Relaxed structures from a DFT study of interstitial H near the interface of Al2O3 on GaN(0001)

They can include metastable forms and reference structures, such as a clean host or a free molecule. Learned potentials proposed many of the starting structures, and made any amorphous part.

A periodic cell (Al52Ga75H5N75O79, charge -1), relaxed in r2SCAN:
286
Lattice="11.4785 0 0 -0.4415 11.47 0 -0.3313 -0.3754 23.6772" pbc="T T T"
N 5.652 3.255 0.016
N 0.798 10.081 0.038
N 8.775 2.473 0.136
N 2.556 3.984 0.059
N 7.889 5.512 0.066
N 6.551 0.183 0.235
N 0.336 1.684 0.228
N 10.975 4.796 0.157
N 4.754 6.269 0.183
N 6.96 8.562 0.164
N 3.906 9.376 0.19
N 1.695 7.061 0.254
N 10.048 7.84 0.305
N 9.159 10.892 0.289
Ga 5.167 1.495 0.658
Ga 2.163 2.197 0.692
Ga 7.391 3.752 0.704
Ga 4.324 4.462 0.736
Ga 2.55 10.642 0.734
Ga 10.502 3.015 0.796
Ga 1.272 5.229 0.782
Ga 9.594 6.015 0.828
Ga 6.561 6.753 0.775
Ga 3.49 7.582 0.816
Ga 0.353 8.355 0.834
Ga 5.667 9.841 0.824
Ga 10.974 11.334 0.797
Ga 8.312 0.743 0.852
Ga 8.682 9.092 0.891
N 5.195 1.447 2.667
N 2.12 2.206 2.685
N 10.515 2.979 2.745
N 7.415 3.737 2.702
N 4.317 4.493 2.716
N 1.245 5.265 2.74
N 6.539 6.792 2.742
N 2.546 10.627 2.71
N 10.959 11.375 2.747
N 8.297 0.7 2.784
N 9.625 6.022 2.776
N 3.445 7.569 2.759
N 0.362 8.332 2.773
N 8.727 9.096 2.816
N 5.654 9.863 2.767
Ga 3.441 0.942 3.338
Ga 5.649 3.22 3.329
Ga 6.513 0.194 3.366
Ga 0.368 1.698 3.363
Ga 8.74 2.489 3.383
Ga 2.561 3.976 3.36
Ga 10.962 4.756 3.392
Ga 7.85 5.508 3.373
Ga 4.768 6.274 3.355
Ga 1.683 7.044 3.39
Ga 10.067 7.812 3.396
Ga 6.958 8.574 3.406
Ga 3.873 9.364 3.369
Ga 0.804 10.115 3.401
Ga 9.186 10.89 3.4
N 6.522 0.184 5.321
N 3.429 0.937 5.305
N 0.351 1.692 5.325
N 8.745 2.471 5.34
N 5.648 3.227 5.298
N 2.544 3.985 5.326
N 10.949 4.752 5.349
N 7.852 5.521 5.327
N 4.762 6.292 5.315
N 1.668 7.042 5.344
N 10.066 7.811 5.348
N 3.869 9.358 5.325
N 0.788 10.106 5.348
N 6.968 8.589 5.352
N 9.187 10.882 5.351
Ga 5.189 1.45 5.948
Ga 4.319 4.501 5.927
Ga -0.084 -0.085 5.993
Ga 8.291 0.682 5.965
Ga 2.109 2.201 5.974
Ga 10.515 2.964 5.983
Ga 7.409 3.739 5.957
Ga 1.231 5.261 5.991
Ga 9.616 6.026 5.971
Ga 6.531 6.798 5.956
Ga 3.435 7.568 5.952
Ga 0.349 8.321 5.988
Ga 8.747 9.093 5.977
Ga 5.636 9.872 5.959
Ga 2.548 10.631 5.973
N -0.075 -0.098 7.95
N 8.292 0.669 7.918
N 5.174 1.452 7.897
N 2.095 2.2 7.938
N 10.518 2.951 7.946
N 7.412 3.74 7.909
N 4.312 4.513 7.874
N 9.606 6.021 7.922
N 6.538 6.815 7.902
N 3.425 7.573 7.904
N 0.346 8.311 7.942
N 8.762 9.089 7.928
N 5.63 9.882 7.907
N 2.532 10.628 7.923
N 1.216 5.26 7.964
Ga 8.735 2.452 8.544
Ga 5.63 3.235 8.508
Ga 2.57 3.978 8.544
Ga 4.765 6.3 8.495
Ga 6.974 8.619 8.521
Ga 3.862 9.364 8.541
Ga 6.509 0.203 8.555
Ga 3.422 0.93 8.582
Ga 0.347 1.667 8.63
Ga 10.903 4.748 8.583
Ga 7.841 5.53 8.562
Ga 1.675 7.056 8.579
Ga 10.065 7.788 8.589
Ga 0.79 10.081 8.612
Ga 9.193 10.878 8.578
N 5.62 3.256 10.435
N 4.773 6.32 10.42
N 6.482 0.251 10.5
N 3.394 0.923 10.536
N 8.731 2.453 10.481
N 2.593 3.976 10.505
N 7.807 5.537 10.525
N 10.065 7.755 10.542
N 6.978 8.67 10.453
N 3.848 9.377 10.481
N 9.211 10.883 10.521
N 0.337 1.632 10.625
N 10.868 4.744 10.557
N 1.691 7.029 10.562
N 0.798 10.016 10.572
Ga 1.217 5.216 11.009
Ga 10.467 2.927 11.145
Ga 7.382 3.721 11.051
Ga 4.366 4.557 11.08
Ga 6.503 6.874 11.077
Ga 3.481 7.591 11.089
Ga 8.765 9.109 11.096
Ga 5.622 9.93 11.073
Ga 8.275 0.666 11.175
Ga 5.142 1.518 11.167
Ga 2.116 2.21 11.197
Ga 2.53 10.612 11.211
Ga 9.53 6.023 11.281
Ga 0.333 8.238 11.263
Ga -0.518 11.264 11.295
H 8.307 0.594 12.704
O 1.088 5.03 12.838
O 6.56 7.395 12.839
O 4.786 1.915 12.945
O 7.291 3.372 12.869
O 4.74 4.771 12.934
O 3.864 7.526 12.892
O 9.051 8.958 12.921
O 5.306 10.029 12.884
O 1.83 2.455 13.026
O 10.375 3.009 13.077
O 9.026 6.137 13.133
O -0.265 10.676 13.075
O 2.529 10.838 13.089
O 0.216 7.841 13.161
Al 8.118 7.671 13.675
Al 5.578 3.296 13.757
Al 0.497 3.586 13.787
Al 5.274 8.416 13.817
Al 8.699 2.912 13.883
Al 4.02 6.088 13.918
Al 0.835 6.375 13.95
Al 4.13 10.938 13.959
Al 10.545 9.193 14.079
Al 1.096 11.127 14.304
Al 2.819 2.384 14.52
O 8.603 1.328 14.717
O -0.29 5.236 14.841
O 2.427 6.183 14.766
O 6.941 8.645 14.85
Al 9.346 5.749 14.915
O 5.504 0.496 15.044
O 4.108 3.547 15.018
O 4.238 9.452 14.983
O 0.365 0.797 15.106
O 5.065 6.881 15.065
O 9.638 7.646 15.09
O 3.028 0.731 15.208
O 6.644 2.991 15.222
O 8.958 4.034 15.168
O 0.679 9.612 15.226
O 9.408 10.263 15.206
Al 10.103 0.524 15.339
O 1.349 3.136 15.332
Al 6.999 1.191 15.608
O 7.522 5.975 15.616
Al 7.932 9.663 15.944
Al 6.483 7.336 16.128
Al 7.449 4.251 16.262
Al 4.464 0.858 16.543
Al 2.425 6.499 16.517
Al 0.592 1.969 16.597
O 7.231 11.112 16.574
Al 4.31 3.951 16.745
Al -0.154 5.103 16.659
Al 4.061 9.188 16.677
O 10.262 1.534 16.765
O 2.6 8.219 16.82
O 9.715 5.851 16.929
O 0.729 6.576 16.859
Al 0.954 9.053 16.882
Al 9.598 7.636 17.016
O 7.944 8.282 17.069
O 6.139 1.469 17.227
O 5.906 4.587 17.312
O 3.802 2.371 17.362
O 3.19 5.2 17.428
O 5.318 8.076 17.359
O 10.73 8.931 17.424
O 0.056 3.584 17.503
O 3.966 10.77 17.491
O 8.483 3.85 17.76
O 1.4 1.219 17.946
Al 9.538 2.482 18.027
Al 7.13 0.39 18.101
O 1.533 9.8 18.453
Al 9.053 5.398 18.673
O 8.498 1.198 18.761
O 9.668 7.254 18.981
Al 1.509 -0.05 19.143
Al 3.523 2.372 19.129
Al 5.935 4.711 19.134
Al 5.049 7.701 19.076
Al 10.241 9.308 19.119
O 5.878 10.836 19.284
O -0.661 11.012 19.314
Al 0.318 3.512 19.394
O 2.191 3.588 19.399
O 10.699 5.009 19.351
Al 2.919 5.298 19.433
O 4.646 6.024 19.411
O 3.723 8.823 19.444
O 8.648 10.13 19.368
Al 4.052 10.677 19.418
O 10.566 2.229 19.488
O 1.659 6.62 19.452
O 3.339 0.634 19.58
O 4.987 3.314 19.628
Al 9.872 0.525 19.687
O 7.547 5.259 19.697
Al 1.924 8.434 19.664
Al -0.218 6.672 19.812
Al 7.081 9.723 19.894
O 6.471 8.127 19.953
O 0.092 8.486 20.076
O 1.171 11.005 21.05
O 0.523 3.851 21.242
O 3.069 5.051 21.302
O 3.909 10.646 21.328
O 9.362 0.645 21.428
O 6.834 2.105 21.354
O 3.72 2.309 21.491
O 10.73 6.349 21.545
O 2.026 8.533 21.5
Al 5.376 2.978 21.598
O 8.987 3.903 21.597
O 5.84 4.807 21.583
Al 3.017 0.576 21.666
H 1.576 1.782 21.744
Al 7.617 5.161 21.662
O 7.996 6.947 21.74
O 10.012 9.26 21.746
O 7.228 9.779 21.662
Al 2.217 3.42 21.794
O 4.808 7.64 21.757
Al 0.477 9.527 21.756
Al 8.427 2.164 21.927
Al 6.6 8.085 21.9
Al 10.612 4.581 21.966
Al 4.455 5.878 21.992
Al 3.632 9.018 22.002
Al 8.769 10.489 22.144
Al 9.599 7.547 22.157
H 6.251 -0.223 22.891
H 0.044 1.313 22.882
H 1.378 6.718 22.91
N 3.097 0.526 23.666

A periodic cell (Al52Ga75H5N75O79, charge -1), relaxed in r2SCAN:
286
Lattice="11.4785 0 0 -0.4415 11.47 0 -0.3313 -0.3754 23.6772" pbc="T T T"
N 0.793 10.083 0.037
N 2.529 4.007 0.065
N 7.848 5.527 0.07
N 6.54 0.179 0.238
N 8.734 2.475 0.172
N 10.955 4.803 0.187
N 4.738 6.274 0.193
N 6.948 8.565 0.171
N 3.899 9.375 0.196
N 0.366 1.657 0.257
N 1.683 7.066 0.258
N 10.039 7.834 0.302
N 9.152 10.889 0.295
Ga 5.167 1.492 0.666
Ga 2.169 2.197 0.706
Ga 7.365 3.75 0.673
Ga 2.537 10.638 0.738
Ga 10.491 2.999 0.753
Ga 4.311 4.47 0.751
Ga 1.226 5.247 0.803
Ga 9.572 6.007 0.815
Ga 6.55 6.761 0.794
Ga 3.472 7.585 0.825
Ga 0.336 8.355 0.832
Ga 5.662 9.842 0.834
Ga 10.965 11.324 0.811
Ga 8.302 0.748 0.851
Ga 8.68 9.086 0.887
N 5.184 1.448 2.665
N 2.118 2.207 2.683
N 10.506 2.972 2.739
N 7.39 3.738 2.692
N 4.304 4.493 2.718
N 2.535 10.629 2.71
N 8.285 0.693 2.788
N 1.233 5.266 2.753
N 9.607 6.02 2.774
N 6.521 6.796 2.754
N 3.43 7.57 2.764
N 0.35 8.331 2.773
N 8.717 9.092 2.816
N 5.642 9.863 2.773
N 10.95 11.368 2.757
Ga 3.433 0.941 3.343
Ga 5.64 3.22 3.334
Ga 6.507 0.193 3.368
Ga 0.352 1.699 3.356
Ga 8.729 2.491 3.364
Ga 2.547 3.979 3.365
Ga 10.94 4.747 3.383
Ga 7.835 5.503 3.368
Ga 4.755 6.277 3.361
Ga 1.667 7.045 3.397
Ga 10.053 7.805 3.394
Ga 6.95 8.575 3.411
Ga 3.863 9.364 3.373
Ga 0.793 10.111 3.405
Ga 9.173 10.886 3.402
N 6.512 0.182 5.322
N 3.42 0.934 5.306
N 0.344 1.688 5.323
N 8.733 2.469 5.332
N 5.636 3.223 5.3
N 2.536 3.982 5.328
N 10.938 4.748 5.346
N 7.841 5.516 5.325
N 4.751 6.289 5.319
N 1.658 7.04 5.348
N 10.056 7.807 5.348
N 3.861 9.355 5.327
N 6.959 8.588 5.357
N 0.78 10.101 5.351
N 9.177 10.879 5.354
Ga 5.181 1.447 5.949
Ga 4.31 4.497 5.929
Ga 11.385 -0.087 5.99
Ga 8.283 0.681 5.962
Ga 2.098 2.197 5.973
Ga 10.503 2.96 5.974
Ga 7.401 3.735 5.954
Ga 1.218 5.258 5.988
Ga 9.605 6.021 5.967
Ga 6.523 6.794 5.954
Ga 3.425 7.565 5.953
Ga 0.338 8.317 5.99
Ga 8.739 9.09 5.979
Ga 5.628 9.871 5.96
Ga 2.539 10.627 5.974
N -0.084 -0.104 7.947
N 8.284 0.664 7.919
N 5.167 1.447 7.897
N 2.088 2.194 7.937
N 10.509 2.947 7.939
N 7.405 3.735 7.909
N 4.307 4.507 7.874
N 9.599 6.016 7.92
N 6.532 6.811 7.901
N 3.418 7.569 7.904
N 0.338 8.306 7.944
N 8.756 9.085 7.93
N 5.624 9.88 7.909
N 2.524 10.623 7.922
N 1.208 5.255 7.961
Ga 8.73 2.447 8.542
Ga 5.625 3.229 8.508
Ga 2.563 3.975 8.538
Ga 4.76 6.296 8.491
Ga 6.968 8.614 8.519
Ga 3.856 9.36 8.538
Ga 6.502 0.201 8.557
Ga 3.415 0.924 8.577
Ga 0.336 1.662 8.622
Ga 10.895 4.742 8.579
Ga 7.835 5.524 8.56
Ga 1.669 7.05 8.577
Ga 10.057 7.782 8.588
Ga 0.781 10.077 8.611
Ga 9.185 10.874 8.579
N 5.617 3.247 10.437
N 4.771 6.315 10.414
N 6.473 0.251 10.505
N 3.389 0.914 10.53
N 8.731 2.446 10.481
N 2.591 3.971 10.497
N 7.804 5.529 10.524
N 10.058 7.746 10.54
N 6.974 8.666 10.451
N 3.844 9.372 10.475
N 9.206 10.879 10.525
N 0.328 1.624 10.614
N 10.865 4.736 10.554
N 1.689 7.022 10.561
N 0.79 10.009 10.572
Ga 7.382 3.713 11.047
Ga 1.214 5.208 11.004
Ga 10.466 2.92 11.146
Ga 4.365 4.553 11.072
Ga 6.501 6.867 11.073
Ga 3.48 7.587 11.082
Ga 8.761 9.103 11.095
Ga 5.619 9.926 11.067
Ga 8.269 0.663 11.178
Ga 5.126 1.516 11.172
Ga 2.107 2.202 11.172
Ga 2.525 10.601 11.203
Ga 9.528 6.013 11.281
Ga 0.328 8.229 11.256
Ga -0.521 11.258 11.298
H 8.298 0.593 12.708
O 1.086 5.013 12.832
O 6.575 7.384 12.837
O 7.3 3.352 12.865
O 4.765 4.777 12.918
O 3.886 7.529 12.879
O 9.061 8.951 12.92
O 5.314 10.025 12.878
O 4.736 1.944 12.952
O 1.829 2.428 12.997
O 10.39 2.995 13.082
O 9.035 6.12 13.138
O -0.261 10.678 13.085
O 2.534 10.813 13.08
O 0.213 7.829 13.153
Al 8.135 7.66 13.67
Al 5.597 3.301 13.752
Al 0.523 3.563 13.786
Al 5.293 8.413 13.807
Al 8.713 2.902 13.889
Al 4.039 6.088 13.899
Al 0.831 6.362 13.94
Al 4.131 10.926 13.959
Al 10.555 9.181 14.079
Al 1.115 11.094 14.306
Al 2.885 2.35 14.443
O 8.647 1.318 14.727
O 2.438 6.19 14.728
O 6.957 8.632 14.844
O -0.272 5.223 14.853
Al 9.354 5.734 14.927
O 5.544 0.486 15.011
O 4.131 3.547 14.99
O 4.252 9.441 14.973
O 5.072 6.874 15.061
O 9.636 7.634 15.092
O 3.083 0.703 15.18
O 0.424 0.756 15.16
O 6.668 2.971 15.21
O 8.965 4.023 15.176
O 0.692 9.573 15.222
O 9.433 10.255 15.211
O 1.414 3.097 15.3
Al 10.149 0.514 15.356
Al 7.033 1.173 15.591
O 7.52 5.95 15.64
Al 7.955 9.645 15.936
Al 6.496 7.328 16.124
Al 7.45 4.228 16.277
Al 4.508 0.855 16.514
Al 2.447 6.525 16.465
Al 0.65 1.992 16.603
O 7.245 11.092 16.553
Al 4.296 3.95 16.711
Al -0.132 5.145 16.674
Al 4.085 9.184 16.664
O 10.319 1.548 16.768
O 0.74 6.649 16.8
O 2.628 8.229 16.825
O 9.726 5.848 16.939
Al 0.95 8.99 16.878
Al 9.598 7.626 17.028
O 7.949 8.27 17.066
O 6.164 1.452 17.208
O 3.821 2.36 17.329
O 5.888 4.519 17.321
O 5.335 8.073 17.347
O 3.19 5.221 17.371
O 10.73 8.921 17.432
O 0.133 3.61 17.464
O 3.99 10.768 17.467
O 8.495 3.837 17.768
O 1.456 1.318 18.044
Al 9.533 2.461 18.021
Al 7.148 0.362 18.079
O 1.536 9.812 18.455
O 8.515 1.17 18.727
Al 9.05 5.385 18.696
O 9.684 7.237 19.004
Al 3.441 2.346 19.069
Al 5.902 4.665 19.139
Al 5.065 7.685 19.057
Al 10.245 9.283 19.128
Al 1.515 -0.041 19.158
Al 0.355 3.497 19.342
O 2.217 3.662 19.319
O 10.736 4.989 19.32
O 8.656 10.097 19.323
O 5.898 10.817 19.265
O -0.644 10.999 19.325
Al 2.917 5.341 19.362
O 4.635 6.009 19.364
O 1.657 6.642 19.429
O 3.735 8.813 19.423
Al 4.088 10.65 19.366
O 10.577 2.226 19.46
O 3.395 0.6 19.587
O 7.485 5.317 19.631
Al 9.869 0.505 19.688
O 4.937 3.25 19.693
Al 1.926 8.443 19.652
Al -0.217 6.642 19.861
Al 7.1 9.707 19.89
O 6.465 8.122 19.953
O 0.101 8.489 20.093
O 1.587 -0.293 21.122
O 0.618 3.748 21.218
O 3.064 5.166 21.286
O 3.973 10.624 21.326
O 9.288 0.552 21.373
O 6.89 2.166 21.416
O 3.439 2.297 21.503
O 8.863 4.062 21.505
O 2.031 8.641 21.474
Al 5.364 2.954 21.58
O 5.799 4.819 21.555
Al 7.561 5.224 21.632
O 10.756 6.25 21.561
Al 3.159 0.466 21.662
O 7.997 6.976 21.736
O 7.214 9.771 21.657
Al 2.268 3.665 21.843
O 4.812 7.651 21.758
O 10.015 9.237 21.752
Al 0.46 9.589 21.758
Al 8.571 2.233 21.936
Al 6.607 8.097 21.907
Al 10.567 4.298 21.977
Al 4.469 5.912 22.014
Al 3.649 9.01 22.017
Al 9.639 7.484 22.147
Al 8.756 10.459 22.15
H 10.295 2.522 22.185
H 6.263 -0.224 22.895
H -0.046 1.312 22.915
H 1.335 6.705 22.914
N 3.1 0.521 23.643
N 5.266 2.876 23.653

A periodic cell (Al52Ga75H5N75O79, charge +1), relaxed in HSE06:
286
Lattice="11.4785 0 0 -0.4415 11.47 0 -0.3313 -0.3754 23.6772" pbc="T T T"
N 3.446 0.884 0.009
N 8.771 2.447 0.135
N 2.551 3.982 0.054
N 10.98 4.762 0.148
N 7.887 5.487 0.052
N 6.982 8.559 0.145
N 0.812 10.02 0.13
N 6.562 0.169 0.243
N 0.356 1.665 0.234
N 4.765 6.267 0.166
N 3.927 9.365 0.188
N 1.702 7.038 0.274
N 10.057 7.808 0.322
N 9.18 10.883 0.288
Ga 5.186 1.474 0.699
Ga 2.17 2.188 0.732
Ga 7.382 3.73 0.691
Ga 4.326 4.469 0.749
Ga 10.499 2.99 0.809
Ga 1.253 5.217 0.817
Ga 9.596 5.981 0.831
Ga 6.577 6.75 0.773
Ga 3.498 7.569 0.828
Ga 5.69 9.824 0.84
Ga 2.565 10.608 0.783
Ga 10.985 11.312 0.837
Ga 8.323 0.72 0.87
Ga 0.349 8.303 0.901
Ga 8.701 9.077 0.898
N 5.196 1.437 2.673
N 2.123 2.194 2.689
N 10.511 2.962 2.748
N 7.402 3.72 2.679
N 4.316 4.483 2.707
N 6.541 6.781 2.729
N 2.553 10.613 2.731
N 8.298 0.683 2.789
N 1.242 5.246 2.753
N 9.62 6 2.772
N 3.446 7.556 2.76
N 0.359 8.305 2.814
N 8.731 9.082 2.816
N 5.657 9.848 2.769
N 10.963 11.36 2.767
Ga 5.647 3.211 3.343
Ga 6.517 0.177 3.38
Ga 3.443 0.929 3.36
Ga 0.362 1.686 3.38
Ga 8.731 2.476 3.388
Ga 2.562 3.967 3.378
Ga 10.953 4.739 3.406
Ga 7.844 5.49 3.373
Ga 4.773 6.266 3.363
Ga 1.688 7.025 3.416
Ga 10.056 7.789 3.416
Ga 6.963 8.56 3.417
Ga 3.882 9.346 3.389
Ga 0.804 10.096 3.423
Ga 9.184 10.873 3.418
N 6.515 0.174 5.323
N 3.424 0.927 5.311
N 0.345 1.683 5.33
N 8.732 2.463 5.337
N 5.64 3.218 5.297
N 2.542 3.974 5.329
N 7.842 5.508 5.321
N 4.758 6.28 5.313
N 3.868 9.344 5.332
N 10.941 4.741 5.352
N 1.667 7.029 5.355
N 10.055 7.797 5.356
N 6.962 8.578 5.354
N 0.783 10.093 5.357
N 9.178 10.871 5.358
Ga 4.316 4.493 5.936
Ga 8.282 0.673 5.973
Ga 5.186 1.442 5.955
Ga 2.103 2.191 5.981
Ga 10.502 2.954 5.984
Ga 7.399 3.731 5.966
Ga 1.222 5.25 5.997
Ga 9.603 6.013 5.977
Ga 6.525 6.788 5.963
Ga 3.433 7.556 5.963
Ga 0.341 8.307 5.994
Ga 8.738 9.082 5.987
Ga 5.633 9.863 5.97
Ga 2.544 10.617 5.978
Ga 10.945 11.373 5.996
N -0.089 -0.108 7.943
N 8.275 0.665 7.922
N 5.165 1.449 7.897
N 2.085 2.191 7.939
N 10.499 2.946 7.94
N 7.393 3.736 7.915
N 4.305 4.507 7.877
N 9.589 6.014 7.922
N 6.524 6.81 7.906
N 3.417 7.565 7.909
N 0.334 8.301 7.942
N 8.746 9.082 7.931
N 5.62 9.881 7.914
N 2.524 10.617 7.919
N 1.202 5.253 7.962
Ga 8.718 2.447 8.543
Ga 5.615 3.227 8.52
Ga 2.559 3.976 8.531
Ga 4.755 6.293 8.502
Ga 6.96 8.614 8.527
Ga 3.853 9.357 8.541
Ga 6.494 0.201 8.567
Ga 3.417 0.917 8.569
Ga 0.326 1.658 8.609
Ga 10.886 4.742 8.575
Ga 7.825 5.526 8.567
Ga 1.665 7.049 8.576
Ga 10.05 7.782 8.584
Ga 0.779 10.073 8.602
Ga 9.178 10.872 8.573
N 4.757 6.315 10.43
N 6.453 0.263 10.517
N 3.387 0.909 10.521
N 8.708 2.455 10.479
N 5.597 3.249 10.455
N 2.579 3.977 10.486
N 10.846 4.744 10.547
N 7.785 5.536 10.532
N 10.045 7.754 10.535
N 6.958 8.674 10.46
N 3.835 9.373 10.477
N 9.192 10.882 10.513
N 0.306 1.625 10.597
N 1.679 7.023 10.56
N 0.786 10.01 10.557
Ga 1.197 5.21 10.983
Ga 2.094 2.195 11.107
Ga 10.444 2.926 11.121
Ga 7.363 3.719 11.05
Ga 4.345 4.555 11.084
Ga 6.484 6.88 11.079
Ga 3.467 7.592 11.082
Ga 8.749 9.11 11.083
Ga 5.6 9.938 11.078
Ga 8.258 0.667 11.17
Ga 5.101 1.524 11.187
Ga 0.316 8.234 11.243
Ga 2.515 10.6 11.199
Ga 9.51 6.028 11.269
Ga -0.534 11.253 11.268
H 8.301 0.592 12.703
O 1.062 4.989 12.816
O 6.528 7.41 12.848
O 1.857 2.389 12.933
O 7.276 3.366 12.875
O 4.732 4.777 12.95
O 3.862 7.555 12.89
O 9.033 8.964 12.914
O 5.271 10.063 12.888
O 4.665 1.988 12.992
O -0.274 10.632 13.046
O 10.383 3.01 13.067
O 8.989 6.162 13.135
O 0.195 7.816 13.135
O 2.509 10.821 13.079
Al 0.573 3.478 13.667
Al 8.089 7.694 13.655
Al 5.597 3.326 13.782
Al 5.258 8.459 13.806
Al 8.705 2.951 13.888
Al 4.043 6.118 13.894
Al 0.834 6.353 13.9
Al 10.532 9.179 14.049
Al 4.091 10.97 13.989
Al 2.98 2.324 14.335
Al 1.072 11.069 14.265
O 8.619 1.354 14.69
O 2.435 6.16 14.714
O -0.307 5.365 14.873
Al 9.345 5.788 14.894
O 6.938 8.655 14.855
O 5.547 0.521 15.028
O 0.378 0.818 14.994
O 4.259 9.488 14.996
O 4.162 3.503 15.062
O 5.043 6.897 15.092
O 9.586 7.673 15.111
O 3.113 0.705 15.161
O 6.687 3.016 15.235
O 1.438 3.147 15.194
O 8.962 4.086 15.171
O 0.654 9.55 15.214
O 9.423 10.287 15.188
Al 10.125 0.547 15.265
Al 7.033 1.213 15.588
O 7.523 5.997 15.725
Al 7.946 9.691 15.91
Al 6.473 7.37 16.129
Al 7.466 4.264 16.3
Al 0.611 2.082 16.396
Al 2.523 6.501 16.437
Al 4.504 0.891 16.521
Al -0.124 5.24 16.642
O 7.265 11.141 16.553
O 10.311 1.627 16.657
Al 4.096 9.209 16.675
Al 4.324 3.908 16.776
O 0.793 6.746 16.806
O 2.695 8.194 16.779
Al 0.931 8.758 16.788
O 9.755 5.918 17.026
Al 9.54 7.684 17.012
O 7.929 8.37 17.108
O 6.175 1.482 17.22
O 0.161 3.703 17.435
O 5.91 4.506 17.399
O 3.2 5.203 17.417
O 5.342 8.103 17.379
O 3.845 2.344 17.461
O 10.721 8.925 17.451
O 3.975 10.798 17.506
O 1.448 1.248 17.645
O 8.538 3.861 17.774
Al 9.564 2.47 17.968
Al 7.17 0.401 18.075
O 1.524 9.68 18.35
Al 1.612 -0.091 18.615
O 8.575 1.17 18.727
Al 9.083 5.392 18.714
O 9.703 7.279 19.098
Al 5.092 7.702 19.083
Al 3.475 2.344 19.205
Al 5.939 4.662 19.208
Al 10.336 9.272 19.157
Al 0.353 3.531 19.308
O 5.944 10.82 19.263
O 10.661 2.208 19.376
O 2.193 3.631 19.375
O 10.734 4.993 19.427
Al 2.938 5.329 19.36
O 4.666 6.019 19.415
O 8.808 10.184 19.415
Al 4.099 10.659 19.379
O -0.418 11.075 19.447
O 1.665 6.633 19.456
O 3.751 8.832 19.453
O 3.166 0.515 19.556
Al 9.958 0.532 19.672
O 7.568 5.222 19.726
Al 1.951 8.433 19.654
O 4.943 3.261 19.767
Al 7.192 9.715 19.846
Al -0.202 6.673 19.869
O 6.528 8.138 19.937
O 0.152 8.5 20.148
H 0.849 -0.051 20.78
O 0.549 3.64 21.28
O 3.08 5.129 21.286
O 3.936 10.669 21.313
O 9.424 0.656 21.412
O 6.8 2.067 21.383
O 3.393 2.243 21.437
O 1.428 -0.276 21.548
O 2.068 8.668 21.482
Al 5.346 2.961 21.628
O 9 3.854 21.591
O 5.846 4.795 21.566
O 10.797 6.303 21.595
O 7.295 9.779 21.621
Al 7.637 5.136 21.681
O 8.028 6.924 21.741
O 4.853 7.658 21.73
Al 3.131 0.456 21.762
Al 2.244 3.643 21.838
O 10.056 9.231 21.796
Al 8.409 2.133 21.935
Al 6.659 8.093 21.885
Al 0.469 9.443 21.911
Al 10.637 4.503 21.953
Al 4.501 5.906 21.986
Al 3.692 9.018 22.015
Al 8.813 10.49 22.147
Al 9.627 7.5 22.182
H 6.278 -0.225 22.902
H -0.007 1.265 22.895
H 1.351 6.687 22.935
N 5.275 2.857 23.645
